Relaxed structures from a DFT study of Cl substituting for Al at the coincidence interface of Al3Sc(111) with Ti(0001)

They can include metastable forms and reference structures, such as a clean host or a free molecule. Learned potentials proposed many of the starting structures, and made any amorphous part.

A periodic cell (Al53ClSc18Ti48), relaxed in r2SCAN with the first 24 atoms held:
120
Lattice="8.6688 5.0049 0 -8.6688 5.0049 0 -2.8896 1.6683 23.6332" pbc="T T T"
Ti -2.883 1.686 19.965
Ti -1.45 4.169 19.965
Ti -8.686 6.691 19.965
Ti -5.773 6.691 19.965
Ti -2.906 6.691 19.965
Ti 0.006 6.691 19.965
Ti 2.873 6.691 19.965
Ti -4.34 9.174 19.965
Ti 1.44 9.174 19.965
Ti -4.34 4.182 20.167
Ti 1.44 4.182 20.167
Ti -1.45 9.187 20.167
Al -2.848 3.321 22.355
Al -0.052 3.321 22.355
Al -10.119 5.904 22.355
Al -4.34 5.904 22.355
Al 1.44 5.904 22.355
Al -5.738 8.326 22.355
Al -2.941 8.326 22.355
Al 0.041 8.326 22.355
Al 2.838 8.326 22.355
Sc -7.229 5.851 22.47
Sc -1.45 5.851 22.47
Sc 4.329 5.851 22.47
Sc -1.452 2.514 1.143
Al 1.438 2.492 1.113
Al -8.659 5.027 1.115
Al -5.802 5.028 1.116
Al -2.882 5.027 1.117
Al -0.027 5.029 1.112
Al 2.901 5.028 1.115
Al 5.756 5.026 1.117
Sc -4.342 7.519 1.142
Al -1.453 7.499 1.115
Sc 1.438 7.52 1.143
Al 4.328 7.498 1.114
Al -1.456 0.848 3.502
Al -0.016 3.349 3.5
Al 2.886 3.347 3.503
Al -5.787 3.354 3.502
Al -2.898 3.351 3.504
Sc -7.234 5.852 3.48
Al -4.343 5.859 3.506
Sc -1.456 5.855 3.475
Al 1.435 5.861 3.499
Sc 4.326 5.855 3.48
Al -2.903 8.354 3.506
Al -0.008 8.356 3.504
Al -1.464 4.186 5.849
Sc 1.418 4.198 5.844
Al -2.898 1.682 5.862
Al -0.005 1.684 5.861
Al -7.23 4.188 5.862
Sc -4.348 4.186 5.883
Al 4.323 4.175 5.857
Al -5.779 6.698 5.856
Al -2.906 6.693 5.86
Al -0.015 6.699 5.85
Al 2.884 6.685 5.861
Sc -1.454 9.196 5.883
Sc -1.448 2.513 8.21
Al 1.428 2.55 8.184
Al -2.917 4.998 8.238
Al -0.018 5.026 8.215
Al 2.855 5.014 8.183
Sc 1.446 7.525 8.211
Al -1.441 7.556 8.239
Al -4.342 2.53 8.265
Al -8.683 5.018 8.264
Al -5.77 5.029 8.262
Al 5.776 5.003 8.263
Sc -4.34 7.524 8.261
Sc 4.248 5.733 10.545
Sc -1.477 5.87 10.522
Sc -7.164 5.987 10.545
Al -0.141 3.412 10.632
Al -4.285 5.687 10.643
Al 1.319 5.94 10.631
Al -2.723 8.393 10.643
Al -2.962 3.309 10.665
Al -5.752 3.361 10.659
Al 7.227 5.82 10.658
Al -0.001 8.436 10.666
Cl 2.73 3.437 11.35
Ti -4.271 7.479 12.781
Ti -1.423 2.506 12.894
Ti 1.46 7.498 12.897
Ti -8.652 5.026 13.029
Ti -2.865 4.964 13.049
Ti -1.387 7.521 13.048
Ti 4.334 7.497 13.028
Ti -5.748 4.985 13.054
Ti -0.022 5.027 13.058
Ti -2.849 10.004 13.053
Ti 2.871 5.067 13.164
Ti -7.284 7.508 13.163
Ti -2.907 6.693 15.228
Ti -2.889 1.686 15.272
Ti -1.434 4.147 15.294
Ti -7.23 4.174 15.272
Ti -8.716 6.667 15.32
Ti -5.727 6.695 15.263
Ti 0.032 6.69 15.295
Ti 2.88 6.732 15.319
Ti -4.316 9.133 15.264
Ti -4.325 4.17 15.379
Ti 1.423 4.195 15.387
Ti -1.43 9.184 15.38
Ti -1.456 2.508 17.647
Ti -4.329 7.511 17.628
Ti 1.44 7.524 17.649
Ti -5.759 4.998 17.743
Ti -2.916 5.007 17.745
Ti -1.454 7.541 17.746
Ti -2.867 10.006 17.744
Ti -4.329 2.547 17.755
Ti 0.03 4.995 17.758
Ti 2.866 4.995 17.755
Ti -7.222 7.546 17.756
Ti -0.028 9.994 17.754

A periodic cell (Al53ClSc18Ti48), relaxed in r2SCAN with the first 24 atoms held:
120
Lattice="8.6688 5.0049 0 -8.6688 5.0049 0 -2.8896 1.6683 23.6332" pbc="T T T"
Ti -2.883 1.686 19.965
Ti -1.45 4.169 19.965
Ti -8.686 6.691 19.965
Ti -5.773 6.691 19.965
Ti -2.906 6.691 19.965
Ti 0.006 6.691 19.965
Ti 2.873 6.691 19.965
Ti -4.34 9.174 19.965
Ti 1.44 9.174 19.965
Ti -4.34 4.182 20.167
Ti 1.44 4.182 20.167
Ti -1.45 9.187 20.167
Al -2.848 3.321 22.355
Al -0.052 3.321 22.355
Al -10.119 5.904 22.355
Al -4.34 5.904 22.355
Al 1.44 5.904 22.355
Al -5.738 8.326 22.355
Al -2.941 8.326 22.355
Al 0.041 8.326 22.355
Al 2.838 8.326 22.355
Sc -7.229 5.851 22.47
Sc -1.45 5.851 22.47
Sc 4.329 5.851 22.47
Sc -1.457 2.514 1.141
Al 1.438 2.5 1.119
Al -8.658 5.037 1.113
Al -5.804 5.031 1.121
Al -2.884 5.028 1.115
Al -0.023 5.028 1.118
Al 2.895 5.025 1.12
Al 5.751 5.028 1.121
Sc -4.343 7.521 1.145
Al -1.454 7.502 1.113
Sc 1.436 7.525 1.14
Al 4.32 7.494 1.113
Al -1.46 0.873 3.518
Al -2.932 3.343 3.48
Al -0.001 3.36 3.5
Al 2.87 3.358 3.518
Al 1.432 5.845 3.499
Sc 4.311 5.848 3.491
Sc -7.236 5.87 3.491
Al -4.353 5.87 3.518
Sc -1.464 5.859 3.475
Al 2.856 8.349 3.519
Al -2.917 8.356 3.518
Al -0.018 8.388 3.48
Al -1.547 4.123 5.721
Al 0.001 6.801 5.721
Al -0.005 1.71 5.888
Al -7.237 4.205 5.886
Sc -4.365 4.173 5.888
Al 4.322 4.171 5.865
Al -5.778 6.698 5.865
Al -2.881 6.676 5.891
Al 2.86 6.673 5.887
Al 5.753 6.683 5.885
Sc -1.455 9.216 5.887
Sc 1.399 4.21 5.969
Cl -0.158 5.099 8.018
Sc -1.397 2.612 8.234
Sc 1.38 7.419 8.234
Sc -4.325 7.509 8.241
Al 1.514 2.447 8.294
Al -4.354 2.513 8.264
Al -8.682 5.027 8.264
Al -5.818 4.976 8.264
Al -3.106 4.983 8.278
Al 2.98 4.985 8.294
Al 5.79 5.063 8.265
Al -1.528 7.715 8.277
Sc -1.358 5.794 10.396
Al -5.722 3.368 10.649
Sc -7.213 5.823 10.576
Sc 4.358 5.846 10.576
Al 7.23 5.782 10.649
Al 2.885 3.345 10.701
Al -2.882 3.379 10.657
Al -4.304 5.787 10.693
Al -2.824 8.348 10.692
Al -0.027 8.319 10.655
Al 0.109 3.323 10.758
Al 1.517 5.758 10.758
Ti -1.434 2.464 12.893
Ti -4.307 7.496 12.894
Ti 1.489 7.524 12.893
Ti -4.3 2.518 13.043
Ti -2.85 4.995 13.032
Ti 0.021 4.997 13.026
Ti -1.413 7.487 13.032
Ti 0.008 9.979 13.043
Ti -5.739 5.002 13.065
Ti 2.912 4.983 13.103
Ti -7.19 7.507 13.102
Ti -2.863 9.983 13.068
Ti -2.864 1.677 15.282
Ti -1.42 4.139 15.27
Ti -8.688 6.664 15.287
Ti -5.731 6.684 15.299
Ti -2.886 6.679 15.273
Ti 0.045 6.678 15.269
Ti 2.895 6.705 15.287
Ti -4.313 9.136 15.3
Ti 1.456 9.158 15.281
Ti -4.307 4.169 15.37
Ti 1.446 4.178 15.386
Ti -1.423 9.164 15.37
Ti -1.442 2.507 17.642
Ti 1.446 7.51 17.643
Ti -4.33 2.536 17.749
Ti -5.749 4.989 17.749
Ti -2.91 4.994 17.744
Ti 0.027 4.995 17.749
Ti -4.326 7.507 17.65
Ti -1.441 7.541 17.744
Ti -2.857 9.999 17.75
Ti -0.02 9.998 17.748
Ti 2.867 4.995 17.751
Ti -7.222 7.542 17.752

A slab (Al53ClSc18Ti48, net moment 12 μB), relaxed in r2SCAN with the first 24 atoms held:
120
Lattice="8.6688 5.0049 0 -8.6688 5.0049 0 0 0 34.34" pbc="T T F"
Ti -2.883 1.686 13.433
Ti -0.016 1.686 13.433
Ti 2.897 1.686 13.433
Ti -1.449 4.169 13.433
Ti 4.33 4.169 13.433
Ti -2.906 6.691 13.433
Ti 0.007 6.691 13.433
Ti 2.873 6.691 13.433
Ti 1.44 9.174 13.433
Ti -4.339 4.182 13.634
Ti 1.44 4.182 13.634
Ti 7.22 4.182 13.634
Al -1.449 0.899 15.823
Al -2.848 3.321 15.823
Al -0.051 3.321 15.823
Al 2.932 3.321 15.823
Al 5.728 3.321 15.823
Al -4.339 5.904 15.823
Al 1.44 5.904 15.823
Al 0.042 8.326 15.823
Al 2.839 8.326 15.823
Sc 1.44 0.845 15.938
Sc -1.449 5.85 15.938
Sc 4.33 5.85 15.938
Cl 2.878 3.352 4.598
Ti 1.407 2.502 6.436
Ti 2.879 5.049 6.437
Ti -4.303 7.496 6.408
Ti -1.439 2.525 6.525
Ti -2.914 5.011 6.547
Ti -1.457 7.538 6.547
Ti 1.435 7.502 6.524
Ti -4.327 2.499 6.553
Ti -8.655 5.011 6.553
Ti -5.779 4.956 6.564
Ti -0.045 5.038 6.566
Ti 5.829 5.039 6.563
Ti 0.017 1.691 8.726
Ti 2.888 1.692 8.674
Ti 1.45 4.176 8.731
Ti 4.321 4.172 8.675
Ti -2.913 6.695 8.724
Ti 2.885 6.66 8.728
Ti -2.881 1.684 8.757
Ti -4.337 4.172 8.797
Ti -1.46 4.183 8.754
Ti 7.229 4.186 8.797
Ti -0.012 6.692 8.753
Ti 1.442 9.172 8.758
Ti -1.446 2.51 11.137
Ti 4.324 2.516 11.104
Ti 1.443 7.516 11.136
Ti 1.447 2.546 11.192
Ti -4.341 2.553 11.223
Ti -5.75 5.007 11.221
Ti -2.922 4.998 11.221
Ti 0.036 4.992 11.219
Ti 2.859 4.992 11.193
Ti 5.798 4.989 11.221
Ti 8.629 4.997 11.222
Ti -1.449 7.55 11.22
Al -2.877 1.692 18.22
Al -0.021 1.691 18.223
Al 2.902 1.691 18.222
Sc -4.338 4.183 18.248
Al -1.449 4.162 18.221
Al 4.329 4.161 18.221
Sc 7.22 4.183 18.247
Al -2.91 6.695 18.224
Al 0.012 6.696 18.222
Al 2.869 6.696 18.224
Al 1.44 9.166 18.22
Sc 1.44 4.183 18.254
Al -0.008 0.016 20.613
Al -4.341 2.522 20.614
Sc -1.449 2.519 20.588
Al 1.437 2.526 20.622
Sc 4.325 2.52 20.591
Al -5.787 5.021 20.611
Al -2.898 5.018 20.619
Al -0.004 5.02 20.624
Al 2.877 5.02 20.623
Al 5.772 5.023 20.611
Al -1.45 7.528 20.618
Sc 1.439 7.521 20.589
Sc 1.435 0.85 22.977
Al -1.451 0.856 22.97
Al -5.789 3.352 22.969
Al -2.884 3.352 22.983
Al -0.002 3.363 22.988
Al 2.878 3.359 22.997
Al 5.772 3.365 22.964
Al 1.435 5.849 22.989
Al -4.349 5.853 22.963
Sc -1.46 5.864 22.984
Sc 4.329 5.864 22.978
Al 0.003 8.353 22.984
Sc -4.354 4.185 25.293
Sc 7.216 4.204 25.295
Al -2.904 6.696 25.343
Al 0.003 1.694 25.369
Al 2.864 1.663 25.356
Al -7.233 4.226 25.394
Al -1.467 4.226 25.378
Sc 1.425 4.198 25.404
Al 4.34 4.223 25.358
Al -0.044 6.687 25.382
Al 2.881 6.683 25.369
Al 5.745 6.679 25.393
Sc 4.343 2.517 27.647
Al 1.496 2.344 27.731
Sc -1.406 2.558 27.684
Al 3.068 5.067 27.734
Sc 1.432 7.475 27.684
Al -5.789 4.992 27.833
Al -2.936 5.046 27.771
Al 5.8 5.045 27.828
Al -1.488 7.554 27.775
Al -4.305 2.52 27.854
Al -8.652 4.999 27.854

A slab (Al53ClSc18Ti48, net moment 13.1 μB), relaxed in r2SCAN with the first 24 atoms held:
120
Lattice="8.6688 5.0049 0 -8.6688 5.0049 0 0 0 34.34" pbc="T T F"
Ti -2.883 1.686 13.433
Ti -0.016 1.686 13.433
Ti 2.897 1.686 13.433
Ti -1.449 4.169 13.433
Ti 4.33 4.169 13.433
Ti -2.906 6.691 13.433
Ti 0.007 6.691 13.433
Ti 2.873 6.691 13.433
Ti 1.44 9.174 13.433
Ti -4.339 4.182 13.634
Ti 1.44 4.182 13.634
Ti 7.22 4.182 13.634
Al -1.449 0.899 15.823
Al -2.848 3.321 15.823
Al -0.051 3.321 15.823
Al 2.932 3.321 15.823
Al 5.728 3.321 15.823
Al -4.339 5.904 15.823
Al 1.44 5.904 15.823
Al 0.042 8.326 15.823
Al 2.839 8.326 15.823
Sc 1.44 0.845 15.938
Sc -1.449 5.85 15.938
Sc 4.33 5.85 15.938
Ti -0.008 0.007 6.525
Ti -4.338 2.518 6.524
Ti -1.449 2.512 6.497
Ti 1.441 2.518 6.524
Ti 4.33 2.512 6.497
Ti -5.779 5.012 6.525
Ti -2.898 5.012 6.525
Ti 0 5.012 6.525
Ti 2.881 5.012 6.525
Ti 5.779 5.012 6.525
Ti -1.449 7.523 6.524
Ti 1.441 7.517 6.497
Ti -2.892 1.68 8.726
Ti -0.006 1.68 8.725
Ti 2.887 1.68 8.726
Ti -7.228 4.178 8.726
Ti -1.449 4.178 8.726
Ti 4.33 4.178 8.726
Ti -2.895 6.685 8.725
Ti -0.003 6.685 8.725
Ti 2.884 6.685 8.725
Ti -4.339 4.182 8.771
Ti 1.441 4.182 8.771
Ti 7.22 4.182 8.771
Ti -1.449 2.512 11.129
Ti 4.331 2.512 11.129
Ti 1.441 7.517 11.129
Ti -4.338 2.548 11.215
Ti 1.441 2.548 11.215
Ti -5.752 4.996 11.216
Ti -2.924 4.996 11.215
Ti 0.027 4.996 11.216
Ti 2.855 4.996 11.216
Ti 5.807 4.996 11.216
Ti 8.634 4.997 11.215
Ti -1.448 7.553 11.214
Al -2.877 1.692 18.22
Al -0.02 1.69 18.224
Al 2.901 1.69 18.222
Al -1.45 4.161 18.221
Al 4.329 4.16 18.217
Sc 7.22 4.182 18.247
Al -2.91 6.695 18.224
Al 0.012 6.695 18.223
Al 2.868 6.696 18.224
Al 1.44 9.165 18.22
Sc -4.338 4.184 18.25
Sc 1.438 4.183 18.252
Al -0.004 0.014 20.613
Al -4.341 2.526 20.614
Sc -1.452 2.518 20.591
Al 1.437 2.523 20.619
Sc 4.323 2.518 20.585
Al -5.783 5.02 20.616
Al -2.897 5.018 20.621
Al -0.006 5.019 20.622
Al 2.877 5.018 20.616
Al 5.772 5.021 20.604
Al -1.45 7.527 20.62
Sc 1.441 7.522 20.592
Sc 1.437 0.847 22.98
Al -1.453 0.85 22.967
Al -5.781 3.35 22.988
Al -2.886 3.35 22.995
Al -0.003 3.355 22.984
Al 2.883 3.353 22.986
Al 5.767 3.359 22.957
Al -4.343 5.843 22.969
Al 1.435 5.848 22.98
Sc -1.454 5.857 22.99
Sc 4.326 5.86 22.959
Al 0.007 8.351 22.984
Al 4.326 4.237 25.343
Sc 7.216 4.212 25.287
Al -5.796 6.652 25.348
Al -2.907 6.731 25.302
Al 0.001 1.693 25.372
Al -7.225 4.223 25.403
Sc -4.308 4.177 25.365
Al -1.447 4.228 25.398
Sc 1.425 4.183 25.374
Al -0.053 6.682 25.385
Al 2.87 6.672 25.354
Al 5.752 6.662 25.36
Sc 4.324 2.518 27.622
Al 1.484 2.333 27.705
Sc -1.449 2.532 27.725
Al 2.999 5.012 27.731
Al 4.25 7.402 27.716
Sc 1.39 7.457 27.685
Al 5.748 5.028 27.805
Al -2.902 5.165 27.771
Al -1.522 7.621 27.762
Al 0.018 9.989 27.842
Al -5.778 4.979 27.862
Cl -1.842 4.126 29.576
